Relaxed structures: F-43m ZnTe(110) on P212121 BaGeO3(001)

4 cells of ZnTe(110) on 4 of BaGeO3(001), with [1-1-2] along [110]; the film is strained by +3.0% and −2.9% in the plane and +0.5% along its normal. The learned potential PET-MAD placed the film on the substrate, for up to three pairs of terminations. DFT then relaxed up to 6 Å on each side of the interface, with the rest of the substrate held and the rest of the film rigid, and the same atoms of each slab alone.

The interface (24 Ba, 24 Ge, 72 O, 36 Te and 36 Zn atoms), relaxed in r2SCAN+rVV10:
192
Lattice="4.5937 5.7 0 -9.1875 11.4001 0 0 0 50.4" pbc="T T F"
O -3.515 5.239 6.668
O 1.078 5.239 6.668
O -8.109 10.939 6.668
O -3.515 10.939 6.668
Ba -1.291 6.708 7.071
Ba 3.303 6.708 7.071
Ba -5.884 12.408 7.071
Ba -1.291 12.408 7.071
O 1.075 2.298 7.599
O -3.519 7.998 7.599
O 1.075 7.998 7.599
O -3.519 13.698 7.599
Ge 0.784 3.985 7.782
Ge -3.809 9.685 7.782
Ge 0.784 9.685 7.782
Ge -3.809 15.385 7.782
O -1.013 4.011 8.121
O -5.606 9.711 8.121
O -1.013 9.711 8.121
O -5.606 15.411 8.121
O -3.312 4.425 9.483
O 1.281 4.425 9.483
O -7.906 10.125 9.483
O -3.312 10.125 9.483
Ge -1.535 4.561 9.751
Ge 3.059 4.561 9.751
O -1.24 6.267 9.835
O 3.354 6.267 9.835
Ge -6.128 10.261 9.751
Ge -1.535 10.261 9.751
O -5.834 11.967 9.835
O -1.24 11.968 9.835
Ba 0.997 1.797 10.555
Ba -3.597 7.497 10.555
Ba 0.997 7.497 10.555
Ba -3.597 13.197 10.555
O -1.189 3.496 11.055
O -5.782 9.196 11.055
O -1.189 9.196 11.055
O -5.782 14.896 11.055
O -3.424 6.344 12.929
O 1.17 6.344 12.929
O -8.018 12.044 12.929
O -3.424 12.044 12.929
Ba -1.04 4.665 13.406
Ba 3.554 4.665 13.406
Ba -5.634 10.365 13.406
Ba -1.04 10.365 13.406
O 1.196 3.449 14.06
O -3.398 9.149 14.06
O 1.196 9.149 14.06
O -3.398 14.849 14.06
Ge -3.106 7.454 14.209
Ge 1.488 7.454 14.209
Ge -7.7 13.154 14.209
Ge -3.106 13.154 14.209
O -1.322 1.648 14.526
O -5.915 7.348 14.526
O -1.322 7.348 14.526
O -5.915 13.048 14.526
O -3.618 6.902 15.851
O 0.975 6.902 15.851
O -8.212 12.602 15.851
O -3.618 12.602 15.851
Ge -0.809 1.097 16.168
Ge -5.403 6.797 16.168
Ge -0.809 6.797 16.168
Ge -5.403 12.497 16.168
O -1.101 5.101 16.317
O 3.493 5.101 16.317
O -5.695 10.802 16.317
O -1.101 10.802 16.317
Ba 1.257 3.885 16.971
Ba -3.337 9.585 16.971
Ba 1.257 9.585 16.971
Ba -3.337 15.285 16.971
O -1.127 2.206 17.448
O -5.721 7.906 17.448
O -1.127 7.906 17.448
O -5.721 13.606 17.448
O -3.649 5.048 19.258
O 1.186 5.095 19.258
O -7.976 10.674 19.408
O -3.545 10.645 19.49
Ba 3.311 6.732 19.812
Ba -1.253 6.802 19.805
Ba -5.901 12.362 19.812
Ba -1.309 12.415 19.808
O 1.053 2.291 20.422
Ge 0.774 3.996 20.518
O -3.592 13.57 20.465
O -3.495 7.85 20.588
O 1.128 8.013 20.556
Ge 0.758 9.7 20.604
Ge -3.827 15.268 20.649
O -1.007 4.223 20.708
Ge -3.796 9.536 20.78
O -5.596 15.478 20.876
O -1.005 9.688 21.038
O -5.559 9.519 21.175
O -3.269 4.745 22.127
O 1.246 4.545 22.159
O -7.921 9.97 22.345
Ge -1.467 4.672 22.414
O -3.228 9.992 22.454
Ge 3.024 4.508 22.551
O -1.147 6.356 22.636
Ge -1.468 10.358 22.644
O -1.334 12.071 22.567
O 3.363 6.184 22.74
Ge -6.169 10.123 22.753
O -5.913 11.817 22.763
Ba 0.953 1.789 23.285
Ba -3.642 7.316 23.324
Ba 1.136 7.528 23.325
Ba -3.809 13.115 23.317
O -1.243 3.318 23.405
O -5.959 14.611 23.63
O -0.775 9.501 23.982
O -5.792 9.046 24.075
Zn -0.968 9.795 25.928
Zn -6.305 8.858 25.989
Te -8.416 10.454 26.073
Te -1.52 7.22 26.223
Te -2.486 11.896 26.216
Te -0.337 3.075 26.36
Zn 0.214 5.482 26.962
Zn -7.761 12.739 27.047
Te -4.804 8.966 28.241
Te 0.739 10.256 28.225
Zn -2.946 7.043 28.417
Zn -3.792 11.395 28.407
Zn -5.024 15.737 28.367
Zn -1.823 2.927 28.516
Te 2.121 6.056 28.543
Te -5.778 13.212 28.538
Zn -6.204 8.602 30.488
Zn -0.516 9.962 30.531
Te -0.238 3.206 30.601
Zn 0.559 5.713 30.643
Te -1.432 7.461 30.552
Te -8.216 10.358 30.577
Te -2.455 11.783 30.614
Zn -7.405 12.867 30.597
Zn -1.678 2.872 32.742
Te -3.663 4.64 32.741
Te 2.08 6.065 32.741
Zn -2.826 7.146 32.742
Te -4.811 8.915 32.741
Zn -3.975 11.421 32.742
Te -5.959 13.19 32.741
Zn -5.123 15.697 32.742
Te -0.217 3.215 34.904
Zn 0.619 5.722 34.904
Te -1.366 7.49 34.904
Zn -6.272 8.571 34.904
Zn -0.53 9.996 34.904
Te -8.256 10.34 34.904
Te -2.514 11.765 34.904
Zn -7.42 12.847 34.904
Zn -1.678 2.872 37.067
Te -3.663 4.64 37.066
Te 2.08 6.065 37.066
Zn -2.826 7.146 37.067
Te -4.811 8.915 37.066
Zn -3.975 11.421 37.067
Te -5.959 13.19 37.066
Zn -5.123 15.697 37.067
Te -0.234 3.215 39.246
Zn 0.608 5.724 39.203
Te -1.383 7.49 39.246
Zn -6.283 8.574 39.203
Zn -0.541 9.999 39.203
Te -8.273 10.34 39.246
Te -2.531 11.765 39.246
Zn -7.431 12.849 39.203
Te -3.661 4.649 41.363
Te 2.081 6.074 41.363
Te -4.809 8.924 41.363
Te -5.958 13.199 41.363
Zn -1.663 2.882 41.466
Zn -2.812 7.157 41.466
Zn -3.96 11.433 41.466
Zn -5.109 15.708 41.466
Zn 0.163 5.619 43.037
Zn -6.728 8.469 43.037
Zn -0.985 9.894 43.037
Zn -7.876 12.744 43.037
Te -0.389 3.18 43.745
Te -1.538 7.456 43.745
Te -2.686 11.731 43.745
Te -3.834 16.006 43.745

The strained slab of F-43m ZnTe(110) alone (36 Te and 36 Zn atoms), relaxed in r2SCAN+rVV10:
72
Lattice="4.5937 5.7 0 -9.1875 11.4001 0 0 0 30.72" pbc="T T F"
Te -0.398 3.174 6.519
Te -1.546 7.451 6.521
Te -2.693 11.725 6.521
Te -3.842 15.999 6.521
Zn 0.154 5.612 7.227
Zn -6.737 8.463 7.229
Zn -0.997 9.887 7.229
Zn -7.887 12.738 7.227
Zn -1.672 2.876 8.799
Zn -2.821 7.151 8.8
Zn -3.969 11.426 8.799
Zn -5.116 15.7 8.8
Te -3.671 4.642 8.903
Te 2.073 6.066 8.902
Te -4.818 8.917 8.904
Te -5.968 13.19 8.903
Te -0.243 3.21 11.018
Te -1.39 7.484 11.019
Te -8.281 10.335 11.02
Te -2.54 11.759 11.019
Zn 0.599 5.717 11.061
Zn -6.293 8.567 11.062
Zn -0.55 9.993 11.062
Zn -7.442 12.844 11.062
Zn -1.685 2.865 13.198
Te -3.669 4.634 13.198
Te 2.073 6.059 13.198
Zn -2.833 7.141 13.198
Te -4.818 8.909 13.198
Zn -3.982 11.415 13.198
Te -5.966 13.184 13.198
Zn -5.13 15.691 13.198
Te -0.224 3.209 15.36
Zn 0.612 5.715 15.361
Te -1.372 7.484 15.36
Zn -6.278 8.566 15.361
Zn -0.536 9.991 15.361
Te -8.263 10.334 15.36
Te -2.521 11.759 15.36
Zn -7.427 12.841 15.361
Zn -1.685 2.865 17.523
Te -3.669 4.634 17.523
Te 2.073 6.059 17.523
Zn -2.833 7.141 17.523
Te -4.818 8.909 17.523
Zn -3.982 11.415 17.523
Te -5.966 13.184 17.523
Zn -5.13 15.691 17.523
Te -0.241 3.209 19.703
Zn 0.601 5.718 19.66
Te -1.389 7.484 19.703
Zn -6.29 8.568 19.66
Zn -0.548 9.993 19.66
Te -8.28 10.334 19.703
Te -2.538 11.759 19.703
Zn -7.438 12.843 19.66
Te -3.668 4.643 21.82
Te 2.074 6.068 21.82
Te -4.816 8.918 21.82
Te -5.965 13.193 21.82
Zn -1.67 2.877 21.922
Zn -2.819 7.152 21.922
Zn -3.967 11.427 21.922
Zn -5.115 15.702 21.922
Zn 0.156 5.613 23.493
Zn -6.734 8.463 23.493
Zn -0.992 9.888 23.493
Zn -7.883 12.738 23.493
Te -0.396 3.175 24.201
Te -1.544 7.45 24.201
Te -2.693 11.725 24.201
Te -3.841 16 24.201
